Relaxed structures: Fd-3m YPt2(111) on Pbcm PbO(100)

2 cells of YPt2(111) on 2 of PbO(100), with [10-1] along [010]; the film is strained by +1.9% and +1.1% in the plane and −0.8% along its normal. The learned potential PET-MAD placed the film on the substrate, for up to three pairs of terminations. DFT then relaxed up to 6 Å on each side of the interface, with the rest of the substrate held and the rest of the film rigid, and the same atoms of each slab alone.

The interface (32 O, 32 Pb, 24 Pt and 12 Y atoms), relaxed in r2SCAN+rVV10:
100
Lattice="0 5.5022 0 -9.448 0 0 0 0 48" pbc="T T F"
Pb -5.893 2.788 6.855
Pb -1.169 2.788 6.855
Pb -8.255 5.42 6.853
Pb -3.531 5.42 6.853
O -8.254 3.232 7.418
O -3.53 3.232 7.418
O -5.893 4.978 7.417
O -1.169 4.978 7.417
O -8.256 0.485 9.008
O -3.532 0.485 9.008
O -5.891 2.225 9.011
O -1.167 2.225 9.011
Pb -5.891 0.038 9.572
Pb -1.167 0.038 9.572
Pb -8.252 2.67 9.576
Pb -3.528 2.67 9.576
Pb -5.905 2.809 12.784
Pb -1.181 2.809 12.784
Pb -8.267 5.444 12.784
Pb -3.543 5.444 12.784
O -8.267 3.254 13.354
O -3.543 3.254 13.354
O -5.905 4.999 13.354
O -1.181 4.999 13.354
O -8.267 0.503 14.946
O -3.543 0.503 14.946
O -5.905 2.248 14.946
O -1.181 2.248 14.946
Pb -5.905 0.058 15.516
Pb -1.181 0.058 15.516
Pb -8.267 2.693 15.516
Pb -3.543 2.693 15.516
Pb -5.905 2.809 18.699
Pb -1.181 2.809 18.699
Pb -8.267 5.444 18.699
Pb -3.543 5.444 18.699
O -8.267 3.254 19.269
O -3.543 3.254 19.269
O -5.905 4.999 19.269
O -1.181 4.999 19.269
O -8.267 0.503 20.861
O -3.543 0.503 20.861
O -5.905 2.248 20.861
O -1.181 2.248 20.861
Pb -5.905 0.058 21.431
Pb -1.181 0.058 21.431
Pb -8.267 2.693 21.431
Pb -3.543 2.693 21.431
Pb -1.214 2.748 24.626
Pb -5.941 2.762 24.602
Pb -8.341 5.396 24.607
Pb -3.546 5.388 24.631
O -8.325 3.201 25.139
O -3.602 3.198 25.19
O -5.97 4.941 25.157
O -1.235 4.916 25.223
O -3.619 0.447 26.779
O -8.331 0.471 26.759
O -5.963 2.207 26.766
O -1.256 2.178 26.779
Pb -5.965 0.013 27.315
Pb -3.57 2.609 27.324
Pb -8.298 2.657 27.308
Pb -1.204 5.501 27.433
Pt -8.432 0.54 30.05
Pt -8.41 3.331 30.011
Pt -3.691 3.359 29.952
Pt -6.065 4.773 30.022
Pt -3.683 0.639 30.085
Pt -1.365 1.954 30.085
Y -6.066 1.984 31.171
Y -1.332 4.702 31.234
Pt -9.151 1.989 32.135
Pt -4.466 4.595 32.116
Y -2.93 1.948 32.597
Y -7.619 4.72 32.592
Pt -0.523 0.522 34.218
Pt -5.245 0.629 34.181
Pt -7.629 1.946 34.297
Pt -0.569 3.273 34.278
Pt -5.298 3.372 34.309
Pt -2.9 4.692 34.262
Y -2.882 1.929 35.894
Y -7.606 4.681 35.894
Pt -6.026 1.929 36.424
Pt -1.302 4.68 36.424
Y -9.173 1.933 36.852
Y -4.449 4.684 36.852
Pt -6.818 0.552 38.602
Pt -2.094 0.563 38.591
Pt -4.447 1.932 38.609
Pt -6.818 3.314 38.591
Pt -2.094 3.304 38.602
Pt -9.171 4.684 38.609
Y -9.175 1.931 40.079
Y -4.45 4.682 40.079
Pt -2.864 1.915 40.867
Pt -7.588 4.666 40.867
Y -6.005 1.936 41.163
Y -1.28 4.687 41.163

The strained slab of Fd-3m YPt2(111) alone (24 Pt and 12 Y atoms), relaxed in r2SCAN+rVV10:
36
Lattice="0 5.5022 0 -9.448 0 0 0 0 25.6" pbc="T T F"
Pt -8.441 0.563 7.255
Pt -3.718 0.62 7.259
Pt -1.395 1.967 7.282
Pt -3.718 3.314 7.256
Pt -8.441 3.37 7.26
Pt -6.119 4.718 7.283
Y -6.094 1.967 8.391
Y -1.37 4.717 8.387
Pt -9.211 1.96 9.329
Pt -4.486 4.714 9.33
Y -2.939 1.967 9.814
Y -7.665 4.72 9.814
Pt -5.301 0.582 11.46
Pt -0.571 0.6 11.47
Pt -7.655 1.972 11.48
Pt -5.285 3.334 11.461
Pt -0.566 3.35 11.452
Pt -2.931 4.722 11.481
Y -2.916 1.961 13.098
Y -7.639 4.712 13.098
Pt -6.06 1.96 13.628
Pt -1.336 4.712 13.628
Y -9.207 1.965 14.055
Y -4.483 4.716 14.055
Pt -6.852 0.584 15.806
Pt -2.128 0.594 15.795
Pt -4.481 1.964 15.812
Pt -6.852 3.345 15.795
Pt -2.128 3.335 15.806
Pt -9.205 4.715 15.812
Y -9.208 1.963 17.282
Y -4.484 4.714 17.282
Pt -2.897 1.946 18.07
Pt -7.622 4.697 18.07
Y -6.038 1.968 18.366
Y -1.314 4.719 18.366

The interface (32 O, 32 Pb, 24 Pt and 12 Y atoms), relaxed in r2SCAN+rVV10:
100
Lattice="0 5.5022 0 -9.448 0 0 0 0 48" pbc="T T F"
Pb -5.893 2.788 6.885
Pb -1.169 2.788 6.885
Pb -8.255 5.42 6.883
Pb -3.531 5.42 6.883
O -8.254 3.232 7.448
O -3.53 3.232 7.448
O -5.893 4.978 7.447
O -1.169 4.978 7.447
O -8.256 0.485 9.038
O -3.532 0.485 9.038
O -5.891 2.225 9.041
O -1.167 2.225 9.041
Pb -5.891 0.038 9.602
Pb -1.167 0.038 9.602
Pb -8.252 2.67 9.606
Pb -3.528 2.67 9.606
Pb -5.905 2.809 12.814
Pb -1.181 2.809 12.814
Pb -8.267 5.444 12.814
Pb -3.543 5.444 12.814
O -8.267 3.254 13.384
O -3.543 3.254 13.384
O -5.905 4.999 13.384
O -1.181 4.999 13.384
O -8.267 0.503 14.976
O -3.543 0.503 14.976
O -5.905 2.248 14.976
O -1.181 2.248 14.976
Pb -5.905 0.058 15.546
Pb -1.181 0.058 15.546
Pb -8.267 2.693 15.546
Pb -3.543 2.693 15.546
Pb -5.905 2.809 18.729
Pb -1.181 2.809 18.729
Pb -8.267 5.444 18.729
Pb -3.543 5.444 18.729
O -8.267 3.254 19.299
O -3.543 3.254 19.299
O -5.905 4.999 19.299
O -1.181 4.999 19.299
O -8.267 0.503 20.891
O -3.543 0.503 20.891
O -5.905 2.248 20.891
O -1.181 2.248 20.891
Pb -5.905 0.058 21.461
Pb -1.181 0.058 21.461
Pb -8.267 2.693 21.461
Pb -3.543 2.693 21.461
Pb -1.16 2.921 24.53
Pb -3.71 5.472 24.56
Pb -8.057 5.496 24.707
O -1.273 5.131 24.956
Pb -5.859 2.771 25.175
O -5.911 4.958 25.321
O -8.376 3.384 25.445
O -3.556 3.375 25.357
O -3.651 0.725 26.662
O -1.222 2.269 26.665
O -8.364 0.638 26.797
Pb -1.187 0.041 27.031
O -5.952 2.465 27.528
Pb -8.567 2.698 27.574
Pb -3.237 2.761 27.565
Pb -5.589 0.116 27.705
Y -5.879 2.871 29.707
Y -1.103 0.104 30.129
Pt -8.95 2.837 30.231
Pt -4.26 0.336 30.254
Y -2.764 2.83 31.069
Y -7.34 0.147 31.169
Pt -4.997 4.195 32.401
Pt -2.666 0.093 32.544
Pt -0.321 1.551 32.518
Pt -7.36 2.858 32.499
Pt -0.243 4.276 32.499
Pt -5.041 1.456 32.626
Y -7.363 0.164 34.314
Y -2.632 2.919 34.272
Pt -1.042 0.157 34.709
Pt -5.801 2.982 34.704
Y -4.208 0.172 35.209
Y -8.932 2.924 35.209
Pt -8.934 0.172 36.865
Pt -6.571 1.546 36.865
Pt -1.849 1.546 36.865
Pt -4.21 2.924 36.865
Pt -6.573 4.297 36.865
Pt -1.847 4.297 36.865
Y -4.204 0.17 38.559
Y -8.928 2.921 38.559
Pt -7.354 0.169 38.996
Pt -2.63 2.92 38.996
Y -1.044 0.174 40.032
Y -5.768 2.925 40.032
Pt -5.737 0.174 41.087
Pt -3.426 1.519 41.092
Pt -8.148 1.585 41.087
Pt -1.012 2.925 41.087
Pt -8.15 4.27 41.092
Pt -3.424 4.336 41.087

The strained slab of Fd-3m YPt2(111) alone (24 Pt and 12 Y atoms), relaxed in r2SCAN+rVV10:
36
Lattice="0 5.5022 0 -9.448 0 0 0 0 25.6" pbc="T T F"
Y -1.2 0.275 7.239
Y -5.92 2.76 7.236
Pt -4.135 0.322 7.593
Pt -8.852 2.704 7.593
Y -7.508 0.071 8.413
Y -2.787 2.963 8.417
Pt -5.11 4.219 9.694
Pt -0.387 4.318 9.687
Pt -2.773 0.144 9.934
Pt -5.177 1.455 9.855
Pt -0.453 1.58 9.858
Pt -7.498 2.892 9.936
Y -7.404 0.133 11.601
Y -2.679 2.899 11.603
Pt -1.072 0.092 12.015
Pt -5.796 2.936 12.016
Y -4.248 0.14 12.523
Y -8.972 2.891 12.523
Pt -8.974 0.14 14.178
Pt -6.611 1.514 14.178
Pt -1.889 1.514 14.178
Pt -4.25 2.891 14.178
Pt -6.613 4.265 14.178
Pt -1.887 4.265 14.178
Y -4.244 0.137 15.872
Y -8.968 2.888 15.872
Pt -7.394 0.137 16.31
Pt -2.67 2.888 16.31
Y -1.084 0.142 17.345
Y -5.808 2.893 17.345
Pt -5.776 0.142 18.401
Pt -3.466 1.487 18.405
Pt -8.187 1.553 18.4
Pt -1.052 2.893 18.401
Pt -8.19 4.238 18.405
Pt -3.463 4.304 18.4

The interface (32 O, 32 Pb, 24 Pt and 12 Y atoms), relaxed in r2SCAN+rVV10:
100
Lattice="0 5.5022 0 -9.448 0 0 0 0 48" pbc="T T F"
Pb -5.893 2.788 6.554
Pb -1.169 2.788 6.554
Pb -8.255 5.42 6.552
Pb -3.531 5.42 6.552
O -8.254 3.232 7.117
O -3.53 3.232 7.117
O -5.893 4.978 7.116
O -1.169 4.978 7.116
O -8.256 0.485 8.707
O -3.532 0.485 8.707
O -5.891 2.225 8.71
O -1.167 2.225 8.71
Pb -5.891 0.038 9.271
Pb -1.167 0.038 9.271
Pb -8.252 2.67 9.275
Pb -3.528 2.67 9.275
Pb -5.905 2.809 12.483
Pb -1.181 2.809 12.483
Pb -8.267 5.444 12.483
Pb -3.543 5.444 12.483
O -8.267 3.254 13.053
O -3.543 3.254 13.053
O -5.905 4.999 13.053
O -1.181 4.999 13.053
O -8.267 0.503 14.645
O -3.543 0.503 14.645
O -5.905 2.248 14.645
O -1.181 2.248 14.645
Pb -5.905 0.058 15.215
Pb -1.181 0.058 15.215
Pb -8.267 2.693 15.215
Pb -3.543 2.693 15.215
Pb -5.905 2.809 18.398
Pb -1.181 2.809 18.398
Pb -8.267 5.444 18.398
Pb -3.543 5.444 18.398
O -8.267 3.254 18.968
O -3.543 3.254 18.968
O -5.905 4.999 18.968
O -1.181 4.999 18.968
O -8.267 0.503 20.56
O -3.543 0.503 20.56
O -5.905 2.248 20.56
O -1.181 2.248 20.56
Pb -5.905 0.058 21.13
Pb -1.181 0.058 21.13
Pb -8.267 2.693 21.13
Pb -3.543 2.693 21.13
Pb -0.947 2.526 24.147
Pb -3.692 5.054 24.139
O -3.367 2.896 24.691
Pb -5.968 2.361 24.756
O -1.082 4.664 24.78
Pb -8.136 5.163 24.758
O -5.789 4.531 24.995
O -8.186 2.978 25.072
O -3.524 0.284 26.283
O -1.048 1.788 26.277
Pb -3.128 2.448 26.813
Pb -1.49 5.155 26.881
O -8.2 0.101 27.164
O -5.798 1.912 27.152
Pb -5.644 5.137 27.436
Pb -8.46 2.373 27.471
Y -5.015 2.414 29.171
Y -8.993 5.071 29.184
Pt -0.003 2.291 30.38
Pt -4.71 5.155 30.41
Pt -2.426 1.153 30.567
Pt -2.21 3.849 30.612
Pt -7.025 0.99 30.737
Pt -7.022 3.749 30.704
Y -4.772 2.407 32.338
Y -0.154 5.223 32.311
Pt -8.137 2.431 32.718
Pt -3.318 5.191 32.671
Y -1.678 2.478 33.217
Y -6.421 5.157 33.291
Pt -8.835 1.054 34.899
Pt -4.112 1.054 34.899
Pt -6.473 2.432 34.899
Pt -8.836 3.805 34.899
Pt -4.111 3.806 34.899
Pt -1.749 5.183 34.899
Y -1.76 2.435 36.537
Y -6.484 5.186 36.537
Pt -4.894 2.427 37.061
Pt -0.17 5.178 37.061
Y -8.05 2.438 37.534
Y -3.326 5.189 37.534
Pt -5.884 1.134 39.181
Pt -0.796 1.163 39.187
Pt -3.313 2.203 39.212
Pt -5.52 3.914 39.187
Pt -1.16 3.885 39.181
Pt -8.037 4.954 39.212
Y -8.084 2.402 40.832
Y -3.36 5.153 40.832
Pt -1.693 2.447 41.416
Pt -6.417 5.198 41.416

The strained slab of Fd-3m YPt2(111) alone (24 Pt and 12 Y atoms), relaxed in r2SCAN+rVV10:
36
Lattice="0 5.5022 0 -9.448 0 0 0 0 25.6" pbc="T T F"
Y -4.948 2.418 6.723
Y -0.224 5.169 6.723
Pt -7.469 0.915 8.07
Pt -2.381 0.974 8.082
Pt -0.247 2.637 8.09
Pt -7.105 3.725 8.082
Pt -2.745 3.666 8.07
Pt -4.971 5.388 8.09
Y -4.926 2.419 9.828
Y -0.202 5.17 9.828
Pt -8.064 2.408 10.209
Pt -3.34 5.159 10.209
Y -1.77 2.42 10.745
Y -6.494 5.171 10.745
Pt -8.852 1.042 12.406
Pt -4.13 1.041 12.406
Pt -6.491 2.419 12.406
Pt -8.854 3.792 12.406
Pt -4.128 3.793 12.406
Pt -1.767 5.17 12.406
Y -1.777 2.422 14.044
Y -6.501 5.173 14.044
Pt -4.912 2.414 14.568
Pt -0.188 5.165 14.568
Y -8.067 2.425 15.042
Y -3.343 5.176 15.042
Pt -5.901 1.121 16.688
Pt -0.813 1.15 16.694
Pt -3.331 2.189 16.72
Pt -5.537 3.901 16.694
Pt -1.177 3.872 16.688
Pt -8.055 4.941 16.72
Y -8.101 2.389 18.339
Y -3.377 5.14 18.339
Pt -1.71 2.434 18.923
Pt -6.434 5.185 18.923
